Relaxed surfaces of CsNa3S10 (P21/c)

Miller indices refer to the conventional cell with roughly a = 16.4 Å, b = 5.9 Å, c = 7.8 Å, beta = 90.3°. A slab's termination, or an adsorbate's site, needn't be the most stable one. Unless it was free, the lattice is the bulk crystal's, which may come from another functional.

A (110) slab (4 Cs, 12 Na and 40 S atoms), relaxed in r2SCAN with the first 18 atoms held:
56
Lattice="7.8331 0 0 -0.0524 17.1729 0 0 0 28.0576" pbc="T T F"
S 5.463 11.093 12.206
S 4.254 7.041 12.488
S 6.212 3.393 12.619
S 7.354 16.432 12.773
S 4.291 10.191 13.644
S 1.111 8.339 13.797
S 7.443 2.4 13.954
Na 3.89 4.42 14.029
S 5.028 8.278 13.96
Cs 7.781 13.007 14.029
S 2.753 0.562 14.098
S 0.338 6.44 14.104
S 6.669 0.502 14.261
S 3.437 15.822 14.414
S 0.375 9.581 15.285
S 1.568 5.447 15.438
S 3.526 1.8 15.57
S 2.266 14.92 15.851
S 1.068 10.037 7.866
S 2.341 2.093 8.248
S 0.526 8.123 8.298
S 2.949 0.155 8.553
Cs 0.268 14.76 8.804
S 0.041 11.255 9.225
S 3.533 3.199 9.558
Na 3.412 5.928 9.614
S 1.415 7.63 10.108
S 2.31 16.834 10.457
S 1.353 11.817 10.715
S 5.513 7.129 10.824
Na 3.341 9.56 10.985
S 6.237 16.667 11.03
Na 0.43 1.602 11.267
S 2.432 3.69 11.251
Na 7.776 5.48 11.468
Na 7.373 9.245 11.494
Cs 3.991 14.067 11.573
Na 4.329 1.355 11.819
S 5.571 5.236 16.221
Na 3.522 7.41 16.467
S 6.029 14.661 16.485
Na 0.262 16.759 16.719
Na 7.748 3.443 16.775
S 1.57 9.432 16.926
S 2.236 1.748 17.15
Na 7.42 7.316 17.113
Na 4.172 16.728 17.397
S 5.44 9.192 17.523
Cs 3.827 12.221 17.776
S 6.281 1.345 17.925
S 4.53 5.056 18.02
S 6.973 14.294 18.293
S 4.527 8.249 19.118
S 5.392 6.387 19.347
S 7.24 0.3 19.429
S 6.221 15.67 19.661

A (010) slab (4 Cs, 12 Na and 40 S atoms), relaxed in r2SCAN with the first 20 atoms held:
56
Lattice="7.8331 0 0 -0.0524 16.0976 0 0 0 28.5165" pbc="T T F"
S 0.338 9.968 12.13
S 0.375 13.324 12.143
Cs 3.917 0 12.763
Na 3.89 8.049 12.763
S 7.406 2.774 13.383
S 7.443 6.129 13.396
S 1.568 9.503 13.726
S 1.546 13.669 13.805
Na 3.535 11.628 13.93
S 2.753 4.457 14.171
S 6.669 4.457 14.345
Na 7.451 11.628 14.587
S 5.463 13.669 14.712
S 5.485 9.503 14.79
S 3.49 2.774 15.134
S 3.526 6.129 15.12
Cs 0 0 15.754
Na -0.026 8.049 15.754
S 4.254 9.968 16.387
S 4.291 13.324 16.373
S 2.123 4.494 8.282
S 5.874 9.481 8.853
S 3.021 2.764 8.983
S 3.124 6.123 9.054
Na 6.717 12.013 9.215
Cs 0.215 0.358 9.445
S 5.401 14.384 9.5
Na 0.007 8.006 10.131
S 4.442 9.84 10.285
S 3.945 13.231 10.38
S 2.357 2.464 10.917
S 2.265 6.542 10.903
Na 0.378 4.453 11.078
S 1.102 11.652 11.165
S 4.835 11.58 11.337
Na 4.244 4.461 11.565
S 6.272 2.428 11.693
S 6.165 6.575 11.833
S 2.248 6.575 16.683
S 2.355 2.428 16.823
Na 0.327 4.461 16.952
S 0.918 11.58 17.179
Na 4.294 4.453 17.439
S 5.019 11.652 17.352
S 6.273 2.464 17.599
S 6.181 6.542 17.614
S 0.029 13.231 18.136
S 0.525 9.84 18.231
Na 3.923 8.006 18.386
S 1.485 14.384 19.016
Cs 4.132 0.358 19.072
Na 2.801 12.013 19.301
S 6.937 2.764 19.533
S 7.04 6.123 19.462
S 1.957 9.481 19.664
S 6.04 4.494 20.234

A (110) slab (8 Cs, 24 Na and 80 S atoms), relaxed in r2SCAN with the first 36 atoms held:
112
Lattice="15.6662 0 0 -0.0524 17.1729 0 0 0 27.7566" pbc="T T F"
S 5.463 11.093 12.206
S 13.296 11.093 12.206
S 4.254 7.041 12.488
S 12.087 7.041 12.488
S 6.212 3.393 12.619
S 14.045 3.393 12.619
S 7.354 16.432 12.773
S 15.187 16.432 12.773
S 4.291 10.191 13.644
S 12.124 10.191 13.644
S 1.111 8.339 13.797
S 8.945 8.339 13.797
S 7.443 2.4 13.954
S 15.276 2.4 13.954
Na 3.89 4.42 14.029
Na 11.723 4.42 14.029
S 5.028 8.278 13.96
S 12.861 8.278 13.96
Cs 7.781 13.007 14.029
Cs 15.614 13.007 14.029
S 2.753 0.562 14.098
S 10.586 0.562 14.098
S 0.338 6.44 14.104
S 8.171 6.44 14.104
S 6.669 0.502 14.261
S 14.502 0.502 14.261
S 3.437 15.822 14.414
S 11.27 15.822 14.414
S 0.375 9.581 15.285
S 8.208 9.581 15.285
S 1.568 5.447 15.438
S 9.401 5.447 15.438
S 3.526 1.8 15.57
S 11.36 1.8 15.57
S 2.266 14.92 15.851
S 10.099 14.92 15.851
Cs 15.214 16.72 7.907
Cs 7.569 16.675 7.982
S 2.639 2.312 8.163
S 0.982 8.714 8.234
S 9.747 10.297 8.224
S 2.147 10.412 8.217
S 10.47 2.61 8.387
S 8.695 8.519 8.366
S 3.046 0.317 8.491
S 10.984 0.475 8.533
S 13.858 2.602 8.466
S 14.593 4.504 8.601
S 8.547 2.829 8.734
Na 12.073 5.91 8.939
S 1.17 11.907 9.269
S 8.833 11.734 9.404
Na 3.364 6.021 9.498
S 3.705 3.33 9.638
S 9.557 7.375 9.864
S 1.404 7.729 10.015
S 11.493 3.483 10.224
S 2.035 16.995 10.238
S 10.056 16.971 10.229
Na 0.006 2.036 10.654
S 5.519 7.108 10.831
S 13.399 7.237 10.9
Na 11.337 9.384 10.878
Na 3.439 9.506 10.941
Na 15.55 5.435 11.143
Cs 11.597 13.934 11.148
Cs 3.722 14.007 11.136
S 6.142 16.624 11.102
S 13.971 16.566 11.117
Na 8.184 1.654 11.303
S 2.473 3.756 11.256
Na 7.854 5.48 11.287
Na 7.486 9.193 11.346
S 1.419 11.511 11.275
S 9.333 11.345 11.367
Na 15.272 9.309 11.482
S 10.067 3.743 11.632
Na 4.179 1.358 11.719
Na 12.17 1.3 11.78
S 13.384 5.181 16.222
S 5.545 5.199 16.274
Na 3.513 7.4 16.436
Na 11.359 7.36 16.469
Na 0.423 16.832 16.522
Na 8.195 16.842 16.504
Na 15.624 3.555 16.56
Na 7.738 3.458 16.711
S 9.387 9.373 16.945
S 14.166 14.54 16.893
Na 7.371 7.328 17.038
S 1.463 9.274 16.99
S 6.074 14.895 17.019
S 2.191 1.794 17.148
Na 15.209 7.24 17.062
S 10.051 1.764 17.159
Na 3.966 16.742 17.394
Cs 11.735 11.959 17.53
S 15.156 12.893 17.499
Na 11.646 16.708 17.465
S 5.37 9.179 17.667
Cs 3.35 12.072 17.735
S 6.293 1.079 18.011
S 12.477 4.683 18.032
S 13.197 8.91 17.995
S 4.526 4.993 18.079
S 14.155 16.047 18.287
S 7.233 15.033 18.647
S 4.472 8.162 19.211
S 7.27 17.146 19.313
S 5.384 6.319 19.413
S 12.298 7.724 19.403
S 13.297 5.917 19.466

A (101) slab (4 Cs, 12 Na and 40 S atoms), relaxed in r2SCAN with the first 28 atoms held:
56
Lattice="5.9811 0 0 0 17.9253 0 0 0 31.6236" pbc="T T F"
S 5.018 11.804 12.608
Na 1.167 17.502 12.798
S 3.624 15.695 12.882
S 1.582 9.683 13.138
S 0.62 7.847 13.217
S 1.042 2.285 13.686
Cs 2.991 5.169 14.053
Na 0 14.131 14.053
S 4.939 8.053 14.421
S 5.361 2.49 14.89
S 4.399 0.655 14.968
S 2.357 12.568 15.224
Na 4.814 10.761 15.308
S 0.964 16.459 15.499
S 3.954 13.527 16.125
Na 1.824 1.3 16.315
S 5.348 17.418 16.399
S 2.371 9.57 16.734
S 1.408 11.406 16.655
S 1.949 4.008 17.203
Cs 0 6.892 17.57
Na 2.991 15.854 17.57
S 4.033 9.776 17.938
S 3.61 4.213 18.407
S 4.573 2.378 18.486
S 0.633 14.291 18.742
Na 4.158 12.483 18.826
S 2.027 0.256 19.016
S 2.294 9.369 8.289
Na 4.787 7.89 8.575
S 3.811 10.339 9.293
S 2.484 6.18 9.453
S 1.438 7.976 9.567
S 2.851 1.401 9.799
Cs 5.841 3.067 10.277
S 4.098 6.311 10.738
Na 2.946 12.537 10.864
S 4.553 16.928 11.525
S 3.559 0.894 11.632
S 0.616 10.83 11.696
Na 4.122 9.031 11.857
S 1.961 14.823 12.024
S 4.952 15.163 19.6
Na 1.132 3.03 19.767
S 3.607 1.231 19.928
S 0.569 11.167 19.992
S 1.562 13.057 20.099
Na 5.936 17.448 20.76
S 1.108 5.749 20.885
Cs 2.851 8.994 21.346
S 5.841 10.659 21.824
S 4.429 4.084 22.056
S 5.474 5.88 22.171
S 0.821 1.721 22.331
Na 1.796 4.17 23.049
S 5.284 2.692 23.334

A (111) slab (6 Cs, 18 Na and 60 S atoms), relaxed in r2SCAN with the first 30 atoms held:
84
Lattice="9.8555 0 0 3.5882 16.7939 0 0 0 30.05" pbc="T T F"
Cs 4.886 15.439 12.747
Cs 9.814 15.439 12.747
S 8.693 8.963 13.023
S 9.884 10.647 13.227
Na 2.268 3.137 13.323
S 4.944 8.378 13.354
S 3.773 0.808 13.993
S 2.997 8.676 13.988
S 8.714 12.17 14.011
S 9.374 2.799 14.412
S 4.974 12.394 14.469
S 8.702 7.942 14.823
Na 6.63 10.122 14.949
Na 6.205 6.365 15.025
Na 11.133 6.365 15.025
S 3.034 11.889 14.955
S 9.375 0.841 15.095
Na 5.779 2.608 15.101
S 3.707 4.788 15.227
S 7.436 0.336 15.581
S 3.036 9.931 15.638
S 3.695 0.56 16.039
S 9.413 4.054 16.062
S 8.637 11.922 16.057
S 7.466 4.352 16.696
Na 10.142 9.593 16.727
S 2.525 2.083 16.823
S 3.716 3.767 17.027
Cs 6.184 14.085 17.303
Cs 11.112 14.085 17.303
S 3.291 11.596 8.341
S 2.354 9.797 8.448
Cs 3.983 15.975 8.748
S 11.829 13.121 8.897
S 8.621 9.778 9.08
S 7.663 1.937 9.364
Na 5.853 3.96 9.391
S 6.616 9.949 9.438
S 2.995 4.171 9.654
S 5.941 13.195 10.122
S 3.097 2.163 10.152
Na 9.405 12.172 10.188
S 2.53 9.046 10.365
S 7.571 14.406 10.408
Na 9.496 3.89 10.531
S 7.336 6.043 10.532
Na 9.869 7.839 10.649
Na 5.026 7.847 10.653
S 12 13.513 10.929
S 1.304 1.687 11.03
S 6.244 11.301 10.96
S 7.577 1.802 11.42
S 3.17 5.317 11.401
Na 3.529 11.136 12.007
S 1.26 5.64 12.115
S 6.299 3.27 12.16
S 7.358 5.054 12.355
S 5.035 7.664 17.634
S 11.169 7.071 17.911
S 6.234 9.34 17.94
Na 8.529 1.657 17.965
S 9.251 7.298 18.633
S 3.814 16.21 18.607
S 5.089 10.835 18.839
S 5.795 1.411 19.059
S 11.08 11.029 19.12
Na 7.366 4.717 19.411
Na 2.46 4.895 19.354
S 5.008 6.509 19.358
Na 2.951 8.852 19.498
S 9.869 3.476 19.734
S 9.456 16.272 19.779
Na 2.266 1.132 19.888
S 9.266 10.45 19.851
S 7.524 15.607 20.043
S 9.383 8.443 20.376
S 5.717 2.735 20.664
Na 6.56 8.322 20.658
S 3.632 15.996 20.66
S 5 10.506 20.877
S 3.778 3.214 21.093
S 8.763 0.769 21.378
S 9.942 2.449 21.546
Cs 7.4 12.894 21.928
